Relaxed structures from a DFT study of gaseous SbH2(NEtMe); name: (ethylmethylamido)dihydridoantimony

They can include metastable forms and fragments. An ion may have rearranged or come apart. Learned potentials proposed many of the starting structures.

The neutral form of SbH2(NEtMe) (3 C, 10 H, 1 N and 1 Sb atoms, singlet), relaxed in ωB97X-D3(BJ):
15
pbc="F F F"
Sb -1.959 -0.427 1.067
H -3.192 0.456 0.286
H -1.501 0.967 1.966
C 1.577 -0.613 0.646
C 0.532 -1.056 -0.381
N -0.663 -0.222 -0.465
C -0.429 1.121 -0.966
H 1.954 0.399 0.432
H 2.44 -1.299 0.648
H 1.152 -0.606 1.664
H 0.995 -1.091 -1.385
H 0.213 -2.088 -0.154
H 0.156 1.074 -1.903
H 0.115 1.78 -0.26
H -1.39 1.605 -1.196

The cation of SbH2(NEtMe) (3 C, 10 H, 1 N and 1 Sb atoms, charge +1, doublet), relaxed in ωB97X-D3(BJ):
15
pbc="F F F"
Sb -1.747 0.014 1.334
H -2.535 1.406 0.768
H -0.687 0.896 2.323
C 1.32 -1.063 1.015
C 0.878 -0.507 -0.325
N -0.412 0.155 -0.31
C -0.821 0.813 -1.53
H 1.46 -0.267 1.762
H 2.285 -1.575 0.893
H 0.608 -1.811 1.403
H 1.606 0.221 -0.73
H 0.807 -1.306 -1.09
H -0.341 0.354 -2.407
H -0.506 1.873 -1.469
H -1.915 0.797 -1.635

The anion of SbH2(NEtMe) (3 C, 10 H, 1 N and 1 Sb atoms, charge -1, doublet), relaxed in ωB97X-D3(BJ):
15
pbc="F F F"
Sb -1.779 0.395 1.663
H -2.465 1.588 0.634
H -1.759 1.705 2.925
C 1.628 -0.785 0.314
C 0.232 -1.222 -0.165
N -0.76 -0.189 -0.316
C -0.381 0.84 -1.244
H 2.127 -0.13 -0.42
H 2.283 -1.66 0.481
H 1.539 -0.225 1.26
H 0.36 -1.781 -1.126
H -0.162 -1.958 0.563
H -0.161 0.424 -2.257
H 0.513 1.443 -0.954
H -1.214 1.556 -1.357

The neutral form of SbH(NEtMe) (3 C, 9 H, 1 N and 1 Sb atoms, doublet), relaxed in ωB97X-D3(BJ):
14
pbc="F F F"
Sb 1.248 -1.442 1.729
H -0.18 -2.38 1.677
C -1.545 0.548 0.094
C -0.575 -0.463 -0.519
N 0.756 -0.44 0.066
C 1.604 0.657 -0.357
H -1.683 0.344 1.168
H -2.53 0.494 -0.397
H -1.173 1.58 -0.011
H -0.48 -0.278 -1.606
H -0.985 -1.479 -0.409
H 1.727 0.652 -1.456
H 1.207 1.649 -0.067
H 2.607 0.559 0.088

The cation of SbH(NEtMe) (3 C, 9 H, 1 N and 1 Sb atoms, charge +1, singlet), relaxed in ωB97X-D3(BJ):
14
pbc="F F F"
Sb -0.181 0.548 -2.113
H -0.558 -0.894 -2.937
C 0.429 1.845 0.643
C 0.178 0.362 0.831
N -0.124 -0.362 -0.417
C -0.361 -1.795 -0.21
H 1.3 2.039 -0.005
H 0.644 2.305 1.617
H -0.452 2.365 0.229
H -0.67 0.193 1.516
H 1.055 -0.128 1.285
H 0.532 -2.251 0.244
H -1.211 -1.929 0.477
H -0.581 -2.296 -1.16

The anion of SbH(NEtMe) (3 C, 9 H, 1 N and 1 Sb atoms, charge -1, singlet), relaxed in ωB97X-D3(BJ):
14
pbc="F F F"
Sb -0.076 -1.57 1.813
H 1.607 -1.159 1.993
C -0.422 -1.024 -1.636
C 0.145 0.075 -0.744
N -0.449 0.099 0.58
C -0.14 1.351 1.235
H 0.052 -1.005 -2.635
H -1.51 -0.894 -1.757
H -0.246 -2.009 -1.176
H 1.257 -0.026 -0.698
H -0.048 1.055 -1.234
H -0.51 2.215 0.639
H 0.955 1.509 1.392
H -0.614 1.383 2.228
